Relaxed surfaces of CaY2O2 (I4/mmm)

Miller indices refer to the conventional cell with roughly a = 3.9 Å, c = 17.1 Å. A slab's termination, or an adsorbate's site, needn't be the most stable one. Unless it was free, the lattice is the bulk crystal's, which may come from another functional.

A (001) slab (1 Ca, 2 O and 2 Y atoms), relaxed in RPBE with the first atom held:
5
Lattice="3.9641 0 0 0 3.9641 0 0 0 20.6873" pbc="T T F"
Ca 0 0 6.749
Y 1.982 1.982 9.653
O 1.982 0 10.814
O 0 1.982 10.814
Y 0 0 11.765

A (001) slab with H added as an adsorbate (2 Ca, 1 H, 4 O and 4 Y atoms), relaxed in RPBE with the first 2 atoms held:
11
Lattice="3.9641 3.9641 0 -3.9641 3.9641 0 0 0 20.6873" pbc="T T F"
Ca 0 0 6.749
Ca 0 3.964 6.749
Y -1.889 5.946 9.685
Y 1.897 5.946 9.684
O 0.004 1.982 10.563
O -1.978 3.964 10.892
O 1.986 3.964 10.892
O 0.004 5.946 10.945
Y 0.004 0.141 11.809
Y 0.004 3.823 11.809
H 0.004 1.982 13.186

A (001) slab with H added as an adsorbate (2 Ca, 1 H, 4 O and 4 Y atoms), relaxed in RPBE with the first 8 atoms held:
11
Lattice="3.9641 3.9641 0 -3.9641 3.9641 0 0 0 20.6873" pbc="T T F"
Y 0 0 6.422
Y 0 3.964 6.422
O 0 1.982 7.373
O -1.982 3.964 7.373
O 1.982 3.964 7.373
O 0 5.946 7.373
Y -1.982 1.982 8.534
Y 1.982 1.982 8.534
Ca 0 4.174 11.464
Ca 0 7.719 11.464
H 0 5.946 12.798

A (001) slab with H added as an adsorbate (2 Ca, 1 H, 4 O and 4 Y atoms), relaxed in RPBE with the first 2 atoms held:
11
Lattice="3.9641 3.9641 0 -3.9641 3.9641 0 0 0 20.6873" pbc="T T F"
Ca 0 0 6.749
Ca 0 3.964 6.749
Y 2.017 2.017 9.712
Y 1.938 5.902 9.714
O -0.018 1.986 10.723
O -1.978 3.946 10.723
O 1.972 3.962 10.921
O -0.002 5.936 10.921
Y 0.084 0.084 11.845
Y -0.041 3.923 11.825
H 1.327 1.327 13.193

A (001) slab with OH added as an adsorbate (2 Ca, 1 H, 5 O and 4 Y atoms), relaxed in RPBE with the first 2 atoms held:
12
Lattice="3.9641 3.9641 0 -3.9641 3.9641 0 0 0 20.6873" pbc="T T F"
Ca 0 0 6.749
Ca 0 3.964 6.749
Y 1.982 2.073 9.69
Y 1.982 5.855 9.69
O -1.982 3.964 10.55
O 0 1.982 10.877
O 0 5.946 10.877
O 1.982 3.964 10.984
Y -3.822 3.964 11.819
Y -0.143 3.964 11.82
O -1.981 3.964 13.266
H -1.982 3.964 14.234

A (001) slab with OH added as an adsorbate (2 Ca, 1 H, 5 O and 4 Y atoms), relaxed in RPBE with the first 2 atoms held:
12
Lattice="3.9641 3.9641 0 -3.9641 3.9641 0 0 0 20.6873" pbc="T T F"
Ca 0 0 6.749
Ca 0 3.964 6.749
Y -2.006 2.006 9.697
Y -1.932 5.896 9.69
O 0.026 1.982 10.731
O 1.982 3.938 10.731
O -1.963 3.953 10.932
O 0.011 5.927 10.932
Y 0.039 3.926 11.796
Y -0.074 0.074 11.854
O -1.115 1.115 13.439
H -1.204 1.204 14.397

A (001) slab with N added as an adsorbate (2 Ca, 1 N, 4 O and 4 Y atoms), relaxed in RPBE with the first 8 atoms held:
11
Lattice="3.9641 3.9641 0 -3.9641 3.9641 0 0 0 20.6873" pbc="T T F"
Y 0 0 6.422
Y 0 3.964 6.422
O 0 1.982 7.373
O -1.982 3.964 7.373
O 1.982 3.964 7.373
O 0 5.946 7.373
Y -1.982 1.982 8.534
Y 1.982 1.982 8.534
N -0.019 1.982 10.061
Ca -0.01 0.212 11.322
Ca -0.01 3.752 11.322
